Relaxed crystal structures

GdRh3B (Pm-3m), relaxed in PBE:
{"group": "Pm-3m", "cell": {"a": 4.216}, "sites": [["Gd", "1a", 0, 0, 0], ["Rh", "3c", 0, 0.5, 0.5], ["B", "1b", 0.5, 0.5, 0.5]]}

GdRh2Si2 (I4/mmm), relaxed in PBE:
{"group": "I4/mmm", "cell": {"a": 4.071, "c": 10.061}, "sites": [["Gd", "2a", 0, 0, 0], ["Rh", "4d", 0, 0.5, 0.25], ["Si", "4e", 0, 0, 0.3772]]}

GdRhIn (P-62m), relaxed in PBE:
{"group": "P-62m", "cell": {"a": 7.562, "c": 3.978}, "sites": [["Gd", "3g", 0.5927, 0, 0.5], ["In", "3f", 0.2552, 0, 0], ["Rh", "2c", "1/3", "2/3", 0], ["Rh", "1b", 0, 0, 0.5]]}

GdRh2Be2 (P-3m1), relaxed in PBE:
{"group": "P-3m1", "cell": {"a": 3.845, "c": 6.326}, "sites": [["Gd", "1a", 0, 0, 0], ["Rh", "2d", "1/3", "2/3", 0.3312], ["Be", "2d", "1/3", "2/3", 0.6861]]}

GdMg3Rh3 (R3c), relaxed in PBE:
{"group": "R3c", "cell": {"a": 11.342, "c": 6.929}, "sites": [["Gd", "6a", 0, 0, 0.155], ["Rh", "18b", 0.8117, 0.0469, 0.4865], ["Mg", "18b", 0.8773, 0.273, 0.6891]]}

Mg4Rh3 (I-43d), no spin, relaxed in PBE:
{"group": "I-43d", "cell": {"a": 7.769}, "sites": [["Rh", "12a", 0.375, 0, 0.25], ["Mg", "16c", 0.0777, 0.0777, 0.0777]]}

GdRhAl (Pnma), relaxed in PBE:
{"group": "Pnma", "cell": {"a": 6.972, "b": 4.21, "c": 8.025}, "sites": [["Gd", "4c", 0.0376, 0.25, 0.6809], ["Al", "4c", 0.1356, 0.25, 0.0609], ["Rh", "4c", 0.2672, 0.25, 0.3813]]}

GdRhBe (Pnma), relaxed in PBE:
{"group": "Pnma", "cell": {"a": 6.882, "b": 4.208, "c": 7.146}, "sites": [["Gd", "4c", 0.0094, 0.25, 0.6933], ["Be", "4c", 0.1783, 0.25, 0.089], ["Rh", "4c", 0.3325, 0.25, 0.4287]]}

GdScRh2 (P4/mmm), relaxed in PBE:
{"group": "P4/mmm", "cell": {"a": 3.901, "c": 5.501}, "sites": [["Gd", "1a", 0, 0, 0], ["Sc", "1d", 0.5, 0.5, 0.5], ["Rh", "1c", 0.5, 0.5, 0], ["Rh", "1b", 0, 0, 0.5]]}
